Relaxed structures from a DFT study of the aqueous oxidation of the Si-Ge bond of Si(GeH3)(OH)2-GeH3 (a cluster model of SiGe) by H2O2 with HF; 3 further explicit waters, its parts already together, multistep oxidation

They can include metastable forms and fragments. Learned potentials proposed many of the starting structures.

The reactants' complex (1 F, 2 Ge, 17 H, 7 O and 1 Si atoms, singlet), relaxed in B3LYP-D4 in a continuum of water:
28
pbc="F F F"
O 0.592 -1.402 0.515
Si 1.316 -0.029 -0.093
O 0.208 0.944 -0.863
Ge 2.283 1.214 1.716
Ge 2.804 -0.766 -1.807
O -2.476 -1.614 -0.814
O -1.473 -2.647 -0.767
F -0.748 -1.135 2.791
O -2.478 -0.169 1.491
O -1.514 -0.06 -2.738
O -1.413 2.274 0.862
H 0.193 -1.354 1.419
H -0.394 1.488 -0.294
H 3.122 0.311 2.643
H 3.198 2.334 1.179
H 1.172 1.875 2.563
H 3.524 0.433 -2.455
H 3.871 -1.72 -1.234
H 2.023 -1.516 -2.908
H -2.182 -1.051 -1.593
H -0.709 -2.203 -0.313
H -1.553 -0.695 2.231
H -2.172 0.743 1.261
H -2.487 -0.677 0.636
H -0.818 0.338 -2.161
H -1.031 -0.559 -3.414
H -0.879 2.639 1.587
H -1.979 3.003 0.56

The products' complex (1 F, 2 Ge, 17 H, 7 O and 1 Si atoms, singlet), relaxed in B3LYP-D4 in a continuum of water:
28
pbc="F F F"
O 1.519 -1.603 -0.339
Si 1.307 0.003 -0.084
O 0.374 0.279 1.242
Ge 3.474 0.964 0.152
Ge 0.689 0.134 3.047
O 0.508 0.639 -1.378
O -1.125 -0.818 -3.029
F -0.661 -3.096 0.072
O -2.365 -1.732 -0.836
O -2.291 0.526 0.658
O -1.329 2.544 -0.966
H 0.741 -2.199 -0.207
H -2.851 0.617 1.443
H 4.359 0.661 -1.075
H 4.196 0.419 1.403
H 3.376 2.497 0.296
H -0.716 0.18 3.654
H 1.557 1.34 3.425
H 1.403 -1.207 3.262
H -0.438 -0.325 -2.519
H -0.644 -1.52 -3.494
H -1.46 -2.48 -0.329
H -1.981 -1.417 -1.703
H -2.431 -0.918 -0.269
H -1.855 2.71 -1.763
H -1.364 0.437 0.989
H -1.881 1.952 -0.406
H -0.109 1.413 -1.247

An intermediate (1 F, 2 Ge, 17 H, 7 O and 1 Si atoms, singlet), relaxed in B3LYP-D4 in a continuum of water:
28
pbc="F F F"
O 0.133 -0.445 1.033
Si 0.607 0.445 -0.337
O -1.008 -0.422 -1.251
Ge 1.894 -0.618 -2.066
Ge -0.467 2.571 -0.643
O 1.894 1.94 1.487
O 2.124 1.058 0.339
F -2.08 -0.879 1.914
O 1.751 -0.241 3.187
O -3.368 0.294 -0.222
O -1.034 -3.09 -1.041
H 0.76 -0.436 1.808
H -1.021 -1.419 -1.177
H 1.563 -2.125 -2.167
H 1.544 0.013 -3.433
H 3.421 -0.492 -1.878
H 0.578 3.697 -0.805
H -1.365 2.948 0.557
H -1.366 2.598 -1.9
H 2.464 2.698 1.268
H -1.913 -0.124 -0.947
H -1.158 -0.703 1.528
H 2.524 -0.827 3.178
H 2.084 0.625 2.873
H -4.115 -0.216 -0.571
H -3.155 -0.119 0.639
H -0.136 -3.387 -1.26
H -1.154 -3.343 -0.111

An intermediate (1 F, 2 Ge, 17 H, 7 O and 1 Si atoms, singlet), relaxed in B3LYP-D4 in a continuum of water:
28
pbc="F F F"
O 2.63 -1.023 -1.186
Si 0.936 -0.631 -0.939
O 1.093 -1.048 0.714
Ge 0.106 -2.301 -2.46
Ge 1.221 1.67 -1.629
O -0.854 -0.1 -0.529
O -1.695 -1.182 -0.039
F -1.913 1.902 0.283
O 0.183 0.253 2.703
O 0.093 2.707 1.929
O -2.264 -0.507 2.573
H 2.931 -0.951 -2.103
H 1.966 -1.417 0.92
H -1.358 -2.117 -2.929
H 0.2 -3.73 -1.864
H 0.973 -2.334 -3.746
H -0.037 2.504 -1.964
H 1.995 2.459 -0.539
H 2.12 1.707 -2.891
H -1.444 1.053 -0.06
H -2.377 -1.246 -0.731
H -0.651 2.6 1.295
H 0.573 -0.267 1.902
H -0.802 -0.035 2.748
H 0.865 2.904 1.373
H 0.192 1.244 2.438
H -2.218 -0.813 1.636
H -2.464 -1.299 3.097
